Relaxed surfaces of Zr2ZnOs3 (P63/mmc)

Miller indices refer to the conventional cell with roughly a = 5.2 Å, c = 8.4 Å. A slab's termination, or an adsorbate's site, needn't be the most stable one. Unless it was free, the lattice is the bulk crystal's, which may come from another functional.

A (0001) slab (24 Os, 8 Zn and 16 Zr atoms, net moment 5.9 μB), relaxed in r2SCAN:
48
Lattice="5.2614 0 0 0 9.113 0 0 0 31.6061" pbc="T T F"
Zn 0 9.106 7.423
Zr 2.631 1.483 8.286
Zr 0 6.181 8.262
Os 0 1.55 9.545
Os 1.264 3.818 9.526
Os 3.997 3.818 9.526
Os 2.631 6.058 9.536
Os 1.339 8.302 9.565
Os 3.922 8.302 9.565
Zr 2.631 1.509 11.213
Zr 0 6.075 11.225
Zn 0 0.006 11.633
Zn 2.631 4.531 11.612
Zr 0 3.042 12.155
Zr 2.631 7.583 12.153
Os 1.349 0.759 13.726
Os 3.913 0.759 13.726
Os 2.631 3.015 13.719
Os 1.312 5.332 13.718
Os 3.95 5.332 13.718
Os 0 7.568 13.732
Zr 0 3.032 15.25
Zr 2.631 7.597 15.278
Zn 0 0.007 15.803
Zn 2.631 4.549 15.803
Zr 0 6.072 16.328
Zr 2.631 1.525 16.356
Os 0 1.542 17.887
Os 1.282 3.797 17.88
Os 3.979 3.797 17.88
Os 2.631 6.102 17.874
Os 1.319 8.338 17.889
Os 3.942 8.338 17.889
Zr 2.631 1.514 19.451
Zr 0 6.086 19.453
Zn 0 0.026 19.994
Zn 2.631 4.551 19.973
Zr 0 3.047 20.393
Zr 2.631 7.595 20.381
Os 1.292 5.367 22.041
Os 3.97 5.367 22.041
Os 1.367 0.738 22.081
Os 3.895 0.738 22.081
Os 2.631 3.006 22.061
Os 0 7.611 22.07
Zr 0 3.074 23.32
Zr 2.631 7.488 23.344
Zn 2.631 4.564 24.183

A (0001) slab (12 Os, 4 Zn and 8 Zr atoms, net moment 3.8 μB), relaxed in r2SCAN with the first 10 atoms held:
24
Lattice="5.2614 0 0 -2.6307 4.5565 0 0 0 31.0767" pbc="T T F"
Zr 0 3.038 12.181
Os 1.339 0.773 13.727
Os 3.923 0.773 13.727
Os 2.631 3.011 13.727
Zr 0 3.038 15.274
Zn 0 0 15.803
Zr 2.631 1.519 16.332
Os 0 1.546 17.879
Os -1.292 3.784 17.879
Os 1.292 3.784 17.879
Zn 0 0 7.434
Zr 2.631 1.519 8.248
Os 0 1.546 9.566
Os -1.291 3.783 9.566
Os 1.291 3.783 9.566
Zr 2.631 1.519 11.22
Zn 0 0 11.641
Zr 2.631 1.519 19.43
Zn 0 0 19.971
Zr 0 3.038 20.421
Os 1.338 0.773 22.052
Os 3.923 0.773 22.052
Os 2.631 3.011 22.052
Zr 0 3.038 23.27

A (10-12) slab (24 Os, 8 Zn and 16 Zr atoms, net moment 2.2 μB), relaxed in r2SCAN:
48
Lattice="5.2614 0 0 0 12.3283 0 0 0 27.0347" pbc="T T F"
Zr 0 2.847 7.819
Os 1.371 0.273 8.23
Os 3.891 0.273 8.23
Zr 2.631 9.815 8.445
Os 0 5.751 8.747
Zn 0 8.255 8.71
Zn 2.631 2.35 8.765
Os 0 10.808 9.275
Zr 2.631 6.802 9.521
Os 1.358 4.136 9.984
Os 3.903 4.136 9.984
Zr 0 1.463 10.451
Zr 2.631 11.937 10.597
Os 1.308 9.143 10.904
Os 3.953 9.143 10.904
Zr 0 6.532 11.335
Os 2.631 2.478 11.631
Zn 0 11.118 11.919
Zn 2.631 5.073 12.019
Os 2.631 7.625 12.464
Zr 0 3.59 12.616
Os 1.324 0.753 12.976
Os 3.937 0.753 12.976
Zr 2.631 10.389 13.388
Zr 0 8.611 13.647
Os 1.306 5.919 14.059
Os 3.955 5.919 14.059
Zr 2.631 3.082 14.419
Os 0 11.375 14.57
Zn 0 1.599 15.015
Zn 2.631 7.882 15.116
Os 0 4.194 15.403
Zr 2.631 0.14 15.699
Os 1.322 9.857 16.131
Os 3.939 9.857 16.131
Zr 0 7.063 16.438
Zr 2.631 5.208 16.584
Os 1.273 2.535 17.051
Os 3.989 2.535 17.051
Zr 0 12.198 17.514
Os 2.631 8.193 17.76
Os 2.631 0.92 18.287
Zn 0 4.322 18.269
Zn 2.631 10.745 18.324
Zr 0 9.185 18.589
Os 1.26 6.399 18.805
Os 4.001 6.399 18.805
Zr 2.631 3.825 19.216

A (10-11) slab (36 Os, 12 Zn and 24 Zr atoms, net moment 8.1 μB), relaxed in r2SCAN:
72
Lattice="5.2614 0 0 0 18.9422 0 0 0 26.9836" pbc="T T F"
Zn 0 3.67 7.605
Os 0 1.214 8.181
Zr 2.631 7.501 8.24
Zr 0 16.822 8.243
Os 2.631 10.907 8.28
Zr 2.631 2.446 8.587
Zr 0 11.991 8.667
Os 1.311 5.174 9.207
Os 3.95 5.174 9.207
Os 1.374 14.555 9.247
Os 3.888 14.555 9.247
Zn 2.631 16.724 9.348
Zn 0 7.301 9.384
Os 1.279 9.454 9.786
Os 3.982 9.454 9.786
Os 1.356 18.877 9.789
Os 3.905 18.877 9.789
Zr 0 2.672 10.395
Zr 2.631 12.155 10.501
Os 2.631 4.014 11.074
Os 0 13.453 11.123
Zr 2.631 7.032 11.206
Zr 0 16.484 11.192
Zn 2.631 1.466 11.468
Zn 0 10.914 11.52
Zr 0 5.348 11.924
Os 0 8.362 11.882
Zr 2.631 14.837 11.919
Os 2.631 17.839 11.868
Zr 0 0.286 12.507
Zr 2.631 9.732 12.57
Os 1.291 2.912 13.144
Os 3.971 2.912 13.144
Os 1.334 12.38 13.189
Os 3.928 12.38 13.189
Zn 2.631 5.087 13.492
Zn 0 14.558 13.492
Os 1.291 7.262 13.839
Os 3.971 7.262 13.839
Os 1.334 16.736 13.795
Os 3.928 16.736 13.795
Zr 2.631 0.442 14.414
Zr 0 9.888 14.476
Os 0 1.812 15.102
Zr 0 4.826 15.06
Os 2.631 11.278 15.116
Zr 2.631 14.279 15.064
Zn 2.631 8.708 15.516
Zn 0 18.202 15.463
Zr 2.631 3.141 15.778
Zr 0 12.632 15.792
Os 2.631 6.16 15.91
Os 0 15.664 15.861
Zr 2.631 16.961 16.483
Zr 0 7.502 16.589
Os 1.279 0.72 17.198
Os 3.982 0.72 17.198
Os 1.356 10.239 17.195
Os 3.905 10.239 17.195
Zn 0 2.873 17.6
Zn 2.631 12.392 17.636
Os 1.374 14.562 17.736
Os 3.888 14.562 17.736
Os 1.311 5 17.777
Os 3.95 5 17.777
Zr 0 17.125 18.317
Zr 2.631 7.728 18.397
Zr 2.631 2.672 18.743
Zr 0 12.294 18.741
Os 2.631 18.209 18.703
Os 0 8.96 18.802
Zn 0 6.504 19.379

A (11-20) slab (24 Os, 8 Zn and 16 Zr atoms), relaxed in r2SCAN:
48
Lattice="8.303 0 0 0 9.113 0 0 0 25.4763" pbc="T T F"
Os 2.076 4.366 7.756
Os 6.227 4.747 7.756
Zn 0 0 8.699
Zn 4.152 0 8.699
Zr 4.671 3.008 8.821
Zr 7.783 3.008 8.821
Zr 0.52 6.105 8.821
Zr 3.632 6.105 8.821
Os 2.076 1.482 9.238
Os 6.227 7.631 9.238
Os 6.227 0.899 9.952
Os 2.076 8.214 9.952
Os 2.076 3.784 10.083
Os 6.227 5.329 10.083
Zn 0 4.556 11.408
Zn 4.152 4.556 11.408
Zr 0.515 1.504 11.451
Zr 3.636 1.504 11.451
Os 6.227 2.999 11.479
Os 2.076 6.114 11.479
Zr 4.667 7.608 11.451
Zr 7.788 7.608 11.451
Os 6.227 0.766 12.658
Os 2.076 8.347 12.658
Os 2.076 3.791 12.818
Os 6.227 5.322 12.818
Os 2.076 1.558 13.997
Zr 4.667 3.052 14.026
Zr 7.788 3.052 14.026
Zr 0.515 6.061 14.026
Zr 3.636 6.061 14.026
Os 6.227 7.555 13.997
Zn 0 0 14.068
Zn 4.152 0 14.068
Os 6.227 0.773 15.393
Os 2.076 8.34 15.393
Os 2.076 3.658 15.524
Os 6.227 5.455 15.524
Os 6.227 3.075 16.238
Os 2.076 6.038 16.238
Zr 0.52 1.549 16.655
Zr 3.632 1.549 16.655
Zr 4.671 7.564 16.655
Zr 7.783 7.564 16.655
Zn 0 4.556 16.777
Zn 4.152 4.556 16.777
Os 6.227 0.191 17.72
Os 2.076 8.922 17.72
